Relaxed structures from a DFT study of Bi on Rh's site in Rh (Fm-3m)

They can include metastable forms and reference structures, such as a clean host or a free molecule. Learned potentials proposed many of the starting structures, and made any amorphous part.

A periodic cell (BiRh215), relaxed in r2SCAN:
216
Lattice="0 11.4064 11.4064 11.4064 0 11.4064 11.4064 11.4064 0" pbc="T T T"
Bi 0 0 0
Rh 1.952 1.952 0
Rh 3.824 3.824 0
Rh 5.703 5.703 0
Rh 7.583 7.583 0
Rh 9.454 9.454 0
Rh 3.812 1.908 1.908
Rh 1.908 3.812 1.908
Rh 5.707 3.803 1.904
Rh 3.803 5.707 1.904
Rh 7.603 5.699 1.904
Rh 5.699 7.603 1.904
Rh 9.498 7.594 1.908
Rh 7.594 9.498 1.908
Rh 1.952 0 1.952
Rh 0 1.952 1.952
Rh 11.406 9.454 1.952
Rh 9.454 11.406 1.952
Rh 3.824 0 3.824
Rh 1.908 1.908 3.812
Rh 5.707 1.904 3.803
Rh 0 3.824 3.824
Rh 3.804 3.804 3.804
Rh 7.604 3.802 3.802
Rh 1.904 5.707 3.803
Rh 5.703 5.703 3.804
Rh 9.503 5.699 3.803
Rh 3.802 7.604 3.802
Rh 7.603 7.603 3.804
Rh 11.406 7.583 3.824
Rh 5.699 9.503 3.803
Rh 9.498 9.498 3.812
Rh 7.583 11.406 3.824
Rh 11.406 11.406 3.804
Rh 5.703 0 5.703
Rh 3.803 1.904 5.707
Rh 7.603 1.904 5.699
Rh 1.904 3.803 5.707
Rh 5.703 3.804 5.703
Rh 9.503 3.803 5.699
Rh 0 5.703 5.703
Rh 3.804 5.703 5.703
Rh 7.603 5.703 5.703
Rh 11.406 5.703 5.703
Rh 1.904 7.603 5.699
Rh 5.703 7.603 5.703
Rh 9.503 7.603 5.707
Rh 13.31 7.603 5.707
Rh 3.803 9.503 5.699
Rh 7.603 9.503 5.707
Rh 11.406 9.505 5.705
Rh 15.21 9.503 5.707
Rh 5.703 11.406 5.703
Rh 9.505 11.406 5.705
Rh 13.308 11.406 5.705
Rh 7.603 13.31 5.707
Rh 11.406 13.308 5.705
Rh 9.503 15.21 5.707
Rh 7.583 0 7.583
Rh 5.699 1.904 7.603
Rh 9.498 1.908 7.594
Rh 3.802 3.802 7.604
Rh 7.603 3.804 7.603
Rh 11.406 3.824 7.583
Rh 1.904 5.699 7.603
Rh 5.703 5.703 7.603
Rh 9.503 5.707 7.603
Rh 13.31 5.707 7.603
Rh 0 7.583 7.583
Rh 3.804 7.603 7.603
Rh 7.604 7.604 7.604
Rh 11.406 7.606 7.606
Rh 15.209 7.604 7.604
Rh 1.908 9.498 7.594
Rh 5.707 9.503 7.603
Rh 9.506 9.506 7.605
Rh 13.307 9.506 7.605
Rh 17.106 9.503 7.603
Rh 3.824 11.406 7.583
Rh 7.606 11.406 7.606
Rh 11.406 11.406 7.606
Rh 15.206 11.406 7.606
Rh 5.707 13.31 7.603
Rh 9.506 13.307 7.605
Rh 13.307 13.307 7.605
Rh 7.604 15.209 7.604
Rh 11.406 15.206 7.606
Rh 9.503 17.106 7.603
Rh 9.454 0 9.454
Rh 7.594 1.908 9.498
Rh 11.406 1.952 9.454
Rh 5.699 3.803 9.503
Rh 9.498 3.812 9.498
Rh 3.803 5.699 9.503
Rh 7.603 5.707 9.503
Rh 11.406 5.705 9.505
Rh 15.21 5.707 9.503
Rh 1.908 7.594 9.498
Rh 5.707 7.603 9.503
Rh 9.506 7.605 9.506
Rh 13.307 7.605 9.506
Rh 17.106 7.603 9.503
Rh 0 9.454 9.454
Rh 3.812 9.498 9.498
Rh 7.605 9.506 9.506
Rh 11.406 9.506 9.506
Rh 15.208 9.506 9.506
Rh 1.952 11.406 9.454
Rh 5.705 11.406 9.505
Rh 9.506 11.406 9.506
Rh 13.307 11.406 9.506
Rh 17.108 11.406 9.505
Rh 7.605 13.307 9.506
Rh 11.406 13.307 9.506
Rh 15.208 13.307 9.506
Rh 5.707 15.21 9.503
Rh 9.506 15.208 9.506
Rh 13.307 15.208 9.506
Rh 7.603 17.106 9.503
Rh 11.406 17.108 9.505
Rh 9.454 1.952 11.406
Rh 7.583 3.824 11.406
Rh 11.406 3.804 11.406
Rh 5.703 5.703 11.406
Rh 9.505 5.705 11.406
Rh 13.308 5.705 11.406
Rh 3.824 7.583 11.406
Rh 7.606 7.606 11.406
Rh 11.406 7.606 11.406
Rh 15.206 7.606 11.406
Rh 1.952 9.454 11.406
Rh 5.705 9.505 11.406
Rh 9.506 9.506 11.406
Rh 13.307 9.506 11.406
Rh 17.108 9.505 11.406
Rh 3.804 11.406 11.406
Rh 7.606 11.406 11.406
Rh 11.406 11.406 11.406
Rh 15.207 11.406 11.406
Rh 19.009 11.406 11.406
Rh 5.705 13.308 11.406
Rh 9.506 13.307 11.406
Rh 13.307 13.307 11.406
Rh 17.108 13.308 11.406
Rh 7.606 15.206 11.406
Rh 11.406 15.207 11.406
Rh 15.206 15.206 11.406
Rh 9.505 17.108 11.406
Rh 13.308 17.108 11.406
Rh 11.406 19.009 11.406
Rh 7.603 5.707 13.31
Rh 11.406 5.705 13.308
Rh 5.707 7.603 13.31
Rh 9.506 7.605 13.307
Rh 13.307 7.605 13.307
Rh 7.605 9.506 13.307
Rh 11.406 9.506 13.307
Rh 15.208 9.506 13.307
Rh 5.705 11.406 13.308
Rh 9.506 11.406 13.307
Rh 13.307 11.406 13.307
Rh 17.108 11.406 13.308
Rh 7.605 13.307 13.307
Rh 11.406 13.307 13.307
Rh 15.208 13.307 13.307
Rh 19 13.314 13.314
Rh 9.506 15.208 13.307
Rh 13.307 15.208 13.307
Rh 17.106 15.21 13.31
Rh 20.905 15.219 13.314
Rh 11.406 17.108 13.308
Rh 15.21 17.106 13.31
Rh 13.314 19 13.314
Rh 15.219 20.905 13.314
Rh 9.503 5.707 15.21
Rh 7.604 7.604 15.209
Rh 11.406 7.606 15.206
Rh 5.707 9.503 15.21
Rh 9.506 9.506 15.208
Rh 13.307 9.506 15.208
Rh 7.606 11.406 15.206
Rh 11.406 11.406 15.207
Rh 15.206 11.406 15.206
Rh 9.506 13.307 15.208
Rh 13.307 13.307 15.208
Rh 17.106 13.31 15.21
Rh 20.905 13.314 15.219
Rh 11.406 15.206 15.206
Rh 15.209 15.209 15.209
Rh 19.009 15.21 15.21
Rh 13.31 17.106 15.21
Rh 17.11 17.11 15.21
Rh 15.21 19.009 15.21
Rh 13.314 20.905 15.219
Rh 9.503 7.603 17.106
Rh 7.603 9.503 17.106
Rh 11.406 9.505 17.108
Rh 9.505 11.406 17.108
Rh 13.308 11.406 17.108
Rh 11.406 13.308 17.108
Rh 15.21 13.31 17.106
Rh 13.31 15.21 17.106
Rh 17.11 15.21 17.11
Rh 15.21 17.11 17.11
Rh 19.009 17.11 17.11
Rh 17.11 19.009 17.11
Rh 11.406 11.406 19.009
Rh 13.314 13.314 19
Rh 15.21 15.21 19.009
Rh 17.11 17.11 19.009
Rh 19.009 19.009 19.009
Rh 20.905 20.905 19
Rh 15.219 13.314 20.905
Rh 13.314 15.219 20.905
Rh 20.905 19 20.905
Rh 19 20.905 20.905
